Relaxed surfaces of YTl2 (Cmmm)

Miller indices refer to the conventional cell with roughly a = 4.7 Å, b = 14.7 Å, c = 4.7 Å. A slab's termination, or an adsorbate's site, needn't be the most stable one. Unless it was free, the lattice is the bulk crystal's, which may come from another functional.

A (131) slab (16 Tl and 8 Y atoms), relaxed in RPBE:
24
Lattice="6.7523 0 0 1.6526 9.0513 0 0 0 23.8955" pbc="T T F"
Tl 1.602 5.115 7.279
Tl 6.682 2.115 7.404
Tl 5.072 5.219 7.622
Tl 3.52 8.445 7.771
Y 6.903 8.101 7.871
Y 3.375 2.294 7.959
Tl 1.641 3.476 10.393
Y 3.36 6.289 10.435
Tl 5.062 3.323 10.526
Tl 3.434 0.249 10.552
Tl 6.756 6.52 10.641
Y 0.101 0.542 10.739
Y 6.746 4.339 13.156
Tl 3.413 4.632 13.343
Tl 1.743 7.412 13.254
Tl 1.785 1.558 13.37
Tl 5.206 1.404 13.502
Y 5.139 7.643 13.461
Y 3.471 2.587 15.937
Y 1.597 5.831 16.024
Tl 4.979 5.487 16.124
Tl 3.427 8.713 16.274
Tl 6.917 2.766 16.492
Tl 6.897 8.817 16.616

A (131) slab with O added as an adsorbate (1 O, 16 Tl and 8 Y atoms), relaxed in RPBE with the first 12 atoms held:
25
Lattice="6.7523 0 0 1.6526 9.0513 0 0 0 23.8955" pbc="T T F"
Tl 1.602 5.115 6.029
Tl 6.682 2.115 6.154
Tl 5.072 5.219 6.372
Tl 3.52 8.445 6.521
Y 6.903 8.101 6.621
Y 3.375 2.294 6.709
Tl 1.641 3.476 9.143
Y 3.36 6.289 9.185
Tl 3.434 0.249 9.302
Tl 5.062 3.323 9.276
Tl 6.756 6.52 9.391
Y 0.101 0.542 9.489
Tl 1.922 1.445 12.034
Tl 3.691 4.62 11.996
Tl 1.752 7.382 11.975
Y 6.975 4.288 12.137
Y 5.13 7.625 12.19
Tl 5.263 1.412 12.53
O 0.963 4.412 14.225
Y 2.63 3.139 14.643
Y 7.615 6.427 14.878
Tl 0.906 0.158 15.194
Tl 4.257 6.071 15.179
Tl 4.076 0.087 15.464
Tl 5.925 2.873 15.929

A (131) slab with O added as an adsorbate (1 O, 16 Tl and 8 Y atoms), relaxed in RPBE with the first 12 atoms held:
25
Lattice="6.7523 0 0 1.6526 9.0513 0 0 0 23.8955" pbc="T T F"
Tl 1.602 5.115 6.029
Tl 6.682 2.115 6.154
Tl 5.072 5.219 6.372
Tl 3.52 8.445 6.521
Y 6.903 8.101 6.621
Y 3.375 2.294 6.709
Tl 1.641 3.476 9.143
Y 3.36 6.289 9.185
Tl 3.434 0.249 9.302
Tl 5.062 3.323 9.276
Tl 6.756 6.52 9.391
Y 0.101 0.542 9.489
Y 6.801 4.362 11.935
Tl 3.465 4.649 12.147
Tl 1.639 7.436 12.094
Y 4.978 7.693 12.12
Tl 5.092 1.424 12.161
Tl 1.736 1.534 12.221
Tl 5.513 5.76 14.696
Y 3.461 2.602 14.882
Tl 6.761 2.613 14.975
Y 2.029 5.792 14.999
Tl 3.55 8.732 15.316
Tl 6.966 8.686 15.421
O 2.749 4.165 15.98

A (131) slab with O added as an adsorbate (1 O, 16 Tl and 8 Y atoms), relaxed in RPBE with the first 12 atoms held:
25
Lattice="6.7523 0 0 1.6526 9.0513 0 0 0 23.8955" pbc="T T F"
Tl 1.602 5.115 6.029
Tl 6.682 2.115 6.154
Tl 5.072 5.219 6.372
Tl 3.52 8.445 6.521
Y 6.903 8.101 6.621
Y 3.375 2.294 6.709
Tl 1.641 3.476 9.143
Y 3.36 6.289 9.185
Tl 3.434 0.249 9.302
Tl 5.062 3.323 9.276
Tl 6.756 6.52 9.391
Y 0.101 0.542 9.489
Y 6.842 4.396 11.965
Tl 1.643 7.415 12.075
Y 4.961 7.729 12.116
Tl 5.26 1.399 12.249
Tl 3.477 4.66 12.17
Tl 1.957 1.664 12.352
O 6.682 4.533 14.145
Y 4.999 3.407 14.785
Y 7.055 6.459 14.896
Tl 0.303 0.347 15.239
Tl 3.658 0.391 15.193
Tl 3.659 6.464 15.374
Tl 1.757 3.206 16.042

A (131) slab (16 Tl and 8 Y atoms), relaxed in RPBE with the first 12 atoms held:
24
Lattice="6.7523 0 0 1.6526 9.0513 0 0 0 23.8955" pbc="T T F"
Tl 1.602 5.115 6.029
Tl 6.682 2.115 6.154
Tl 5.072 5.219 6.372
Tl 3.52 8.445 6.521
Y 6.903 8.101 6.621
Y 3.375 2.294 6.709
Tl 1.641 3.476 9.143
Y 3.36 6.289 9.185
Tl 3.434 0.249 9.302
Tl 5.062 3.323 9.276
Tl 6.756 6.52 9.391
Y 0.101 0.542 9.489
Y 6.737 4.334 11.906
Tl 1.733 7.42 12.016
Tl 3.383 4.611 12.092
Tl 5.121 1.437 12.175
Tl 1.696 1.502 12.212
Y 5.118 7.637 12.22
Y 3.479 2.546 14.695
Tl 5.001 5.448 14.839
Y 1.612 5.804 14.767
Tl 3.495 8.647 15.168
Tl 6.962 8.799 15.224
Tl 6.933 2.739 15.276
